Relaxed structures: P21 HfZrO4(10-2) [ferroelectric hafnia (210)] on P21/c Mg3P2O8(011)

1 cell of HfZrO4(10-2) on 1 of Mg3P2O8(011), with [010] along [100]; the film is strained by +1.5% and −3.8% in the plane and +1.3% along its normal. The learned potential PET-MAD placed the film on the substrate, for up to three pairs of terminations. DFT then relaxed up to 6 Å on each side of the interface, with the rest of the substrate held and the rest of the film rigid, and the same atoms of each slab alone.

The interface (16 Hf, 24 Mg, 128 O, 16 P and 16 Zr atoms), relaxed in r2SCAN+rVV10:
200
Lattice="5.07 0 0 -0.5206 11.0777 0 0 0 56" pbc="T T F"
O 1.07 3.239 7
Mg 4.545 2.599 7.93
O 1.568 5.566 7.956
P 1.59 4.057 8.186
O 3.035 3.645 8.577
O 4.354 0.876 8.738
Mg 0.912 6.877 9.107
O 0.615 3.669 9.349
O 4.203 6.221 9.792
O 2.358 8.016 9.826
O -0.215 8.538 9.794
P 4.372 0.793 10.251
P 3.751 7.594 10.318
Mg 4.024 4.168 10.353
Mg 1.254 9.693 10.52
O 0.721 0.405 10.741
O 2.827 10.844 10.801
O 3.885 2.12 10.924
O 2.429 4.826 11.477
Mg 2.187 1.356 11.689
O 3.72 7.566 11.86
O -0.015 4.789 12.153
P 1.406 4.385 12.538
O 1.087 9.29 12.461
O 1.443 2.858 12.726
Mg 3.578 5.827 12.907
Mg 4.47 8.615 13.329
O 2.077 0.481 13.525
P 1.579 10.037 13.724
O 1.911 5.089 13.826
O 2.994 9.629 14.122
O 4.352 6.915 14.352
Mg 1.313 1.979 14.516
O 0.553 9.618 14.786
O 4.706 1.15 15.303
O 0.159 3.511 15.4
O 2.789 2.85 15.464
P 4.203 2.486 15.902
Mg 1.754 4.662 15.893
P 4.375 6.837 15.884
Mg 4.029 10.2 15.893
O 0.719 6.473 16.323
O 3.349 5.812 16.387
O 3.872 8.174 16.483
O 2.434 10.783 17.001
Mg 2.195 7.344 17.271
O 4.227 2.408 17.435
O -0.007 10.772 17.665
O 1.598 4.234 17.961
P 1.408 10.364 18.062
O 1.431 8.842 18.262
Mg 4.109 0.708 18.458
Mg -0.08 3.515 18.85
O 2.077 6.459 19.047
P 2.1 4.937 19.246
O 1.911 11.067 19.348
O 3.515 4.529 19.643
O 4.872 1.815 19.873
Mg 1.313 7.957 20.037
O 1.074 4.517 20.307
O 4.706 7.127 20.825
O 0.16 9.489 20.922
O 2.789 8.828 20.985
P 4.895 1.736 21.406
Mg 4.549 5.1 21.415
P 4.203 8.464 21.424
Mg 1.754 10.639 21.415
O 1.24 1.373 21.844
O 3.869 0.712 21.908
O 4.393 3.073 22.005
O 2.955 5.683 22.523
Mg 2.716 2.244 22.792
O 4.227 8.386 22.957
O 0.514 5.672 23.187
O 1.598 10.211 23.482
P 1.929 5.264 23.584
O 1.952 3.742 23.783
Mg 4.109 6.686 23.98
Mg -0.069 9.439 24.408
O 2.607 1.378 24.593
P 2.066 10.924 24.764
O 2.439 5.996 24.855
O 3.48 10.467 25.128
O -0.114 7.693 25.474
Mg 1.964 2.896 25.699
O 1.003 10.507 25.788
O 0.23 2.177 26.497
O 0.812 4.514 26.64
O 3.418 3.876 26.703
Mg 4.919 0.034 26.802
Mg 2.371 5.715 26.829
P -0.103 7.715 27.028
P 4.845 3.504 27.17
O 1.327 7.399 27.538
O 4.416 9.063 27.514
O 3.166 0.634 27.61
O 3.946 6.69 27.587
O 0.726 0.412 28.513
Mg 2.934 8.244 28.648
O 4.885 3.41 28.716
P 2.224 0.335 28.764
O 2.019 9.967 29.285
Mg 4.571 1.525 29.553
O 2.547 1.419 29.8
O 3.671 8.231 30.514
Zr -0.131 4.319 31.063
O 4.393 2.472 31.173
O 3.541 5.714 31.284
Hf 2.451 9.634 31.352
O 4.146 0.107 31.54
O 0.981 5.981 31.598
O 1.588 0.067 31.817
O 1.728 3.554 31.804
Zr 2.668 1.758 32.05
Hf 4.605 7.315 32.145
O 1.155 8.532 32.368
Hf 2.305 5.192 33.006
O 4.229 4.125 33.113
O 3.639 9.113 33.075
Zr -0.37 10.954 33.331
O 3.826 1.459 33.75
O 3.478 6.707 33.819
O 1.295 1.597 33.903
O 0.932 6.698 34.074
Zr 2.104 8.35 34.396
O 1.328 10.217 34.381
O 1.722 4.118 34.63
Hf -0.076 3.034 34.657
Hf 2.549 0.806 35.445
O 3.884 10.752 35.412
Zr -0.3 6.532 35.739
O 4.21 4.633 35.781
O 3.442 8.165 36.037
O 3.724 2.292 36.245
O 0.916 8.277 36.239
O 1.172 2.374 36.39
Zr 2.39 4.047 36.722
O 1.571 5.891 36.673
Hf -0.427 9.739 37.007
O 1.359 10.84 37.02
O 4.075 6.442 37.806
Hf 2.194 7.543 37.795
O 4.401 0.282 38.124
Zr -0.089 2.191 38.098
O 3.649 3.814 38.43
O 1.121 3.919 38.597
O 3.408 9.012 38.602
O 0.856 9.093 38.748
O 1.776 1.533 39.031
Zr 2.074 10.766 39.08
Hf -0.222 5.381 39.365
O 1.564 6.482 39.377
O 4.28 2.083 40.164
Hf 2.399 3.185 40.153
O 4.085 7.001 40.481
Zr -0.405 8.91 40.455
O 3.333 10.534 40.787
O 3.613 4.654 40.96
O 0.805 10.639 40.954
O 1.061 4.735 41.105
Zr 2.279 6.408 41.437
O 1.46 8.253 41.388
Hf -0.017 1.022 41.722
O 1.769 2.124 41.735
O 3.964 8.803 42.521
Hf 2.083 9.905 42.51
O 4.29 2.643 42.839
Zr -0.2 4.552 42.813
O 3.538 6.175 43.145
O 3.818 0.295 43.317
O 1.01 6.281 43.312
O 1.266 0.377 43.463
Zr 2.468 2.085 43.805
O 1.607 3.898 43.779
Hf -0.267 7.786 44.068
O 1.498 8.909 44.142
Hf 2.328 5.574 44.838
O 4.054 4.354 44.878
Zr 5 0.227 45.106
O 3.995 9.378 45.128
O 3.651 1.748 45.525
O 3.592 7.01 45.599
O 1.142 1.893 45.685
O 1.074 7.121 45.795
Zr 2.401 8.708 46.282
O 0.969 10.474 46.391
Hf 4.81 3.307 46.524
O 1.395 4.686 46.476
O 3.46 10.876 47.168
Hf 2.334 1.2 47.376
O 3.946 5.044 47.537
Zr 0.039 6.729 47.521
O 3.794 8.226 47.901
O 3.556 2.641 47.994
O 1.253 8.442 47.988
O 1.038 2.753 48.104
Hf -0.06 9.933 48.084
Zr 2.21 4.341 48.306
O 1.558 0.213 48.934
O 1.155 5.839 48.98

The strained slab of P21 HfZrO4(10-2) [ferroelectric hafnia (210)] alone (16 Hf, 64 O and 16 Zr atoms), relaxed in r2SCAN+rVV10:
96
Lattice="5.07 0 0 -0.5206 11.0777 0 0 0 32" pbc="T T F"
O 3.725 2.691 6.768
O 3.826 8.354 6.869
Zr 4.775 4.184 7.463
O 3.48 5.712 7.641
Hf 2.605 9.654 7.652
O 4.212 0.214 7.825
O 0.904 5.907 7.834
O 1.688 0.168 7.944
O 1.441 3.433 8.235
Zr 2.792 1.821 8.315
Hf 4.638 7.323 8.385
O 1.226 8.556 8.591
Hf 2.216 5.21 9.239
O 3.961 3.811 9.3
O 3.673 9.158 9.364
Zr -0.247 10.971 9.527
O 3.914 1.39 10.024
O 3.474 6.678 10.085
O 1.374 1.561 10.212
O 0.918 6.716 10.304
O 1.387 10.193 10.618
Zr 2.134 8.328 10.655
O 1.636 4.158 10.912
Hf -0.036 2.966 10.951
Hf 2.621 0.741 11.708
O 3.935 10.725 11.684
O 4.181 4.614 11.969
Zr -0.29 6.509 11.994
O 3.461 8.139 12.302
O 3.741 2.273 12.507
O 0.934 8.258 12.502
O 1.189 2.354 12.652
O 1.589 5.872 12.935
Zr 2.407 4.027 12.984
Hf -0.409 9.719 13.269
O 1.377 10.82 13.282
O 4.093 6.422 14.068
Hf 2.212 7.524 14.057
O 4.418 0.262 14.386
Zr -0.072 2.171 14.36
O 3.667 3.794 14.692
O 1.138 3.9 14.859
O 3.426 8.992 14.864
O 0.874 9.074 15.01
O 1.793 1.514 15.293
Zr 2.091 10.747 15.342
Hf -0.204 5.361 15.627
O 1.582 6.462 15.639
O 4.298 2.064 16.426
Hf 2.416 3.166 16.415
O 4.102 6.982 16.743
Zr -0.387 8.891 16.717
O 3.351 10.514 17.049
O 3.631 4.634 17.222
O 0.823 10.62 17.216
O 1.078 4.716 17.367
Zr 2.296 6.389 17.699
O 1.478 8.233 17.651
Hf 0 1.003 17.984
O 1.786 2.104 17.997
O 3.982 8.784 18.783
Hf 2.101 9.885 18.772
O 4.307 2.624 19.101
Zr -0.183 4.533 19.075
O 3.556 6.156 19.407
O 3.835 0.276 19.579
O 1.027 6.261 19.574
O 1.283 0.357 19.725
O 1.624 3.878 20.041
Zr 2.486 2.065 20.067
Hf -0.249 7.766 20.33
O 1.515 8.889 20.404
O 4.072 4.335 21.14
Hf 2.346 5.555 21.101
Zr 5.018 0.207 21.368
O 4.012 9.359 21.39
O 3.668 1.729 21.788
O 1.16 1.873 21.947
O 3.61 6.99 21.861
O 1.091 7.101 22.057
Zr 2.418 8.689 22.544
O 1.412 4.666 22.738
O 0.987 10.454 22.653
Hf 4.827 3.287 22.786
O 3.478 10.856 23.43
Hf 2.351 1.181 23.638
O 3.963 5.025 23.799
Zr 0.057 6.71 23.783
O 3.811 8.206 24.163
O 1.27 8.423 24.25
O 3.573 2.622 24.256
Hf -0.042 9.914 24.346
O 1.056 2.734 24.366
Zr 2.228 4.322 24.568
O 1.575 0.194 25.196
O 1.173 5.82 25.242
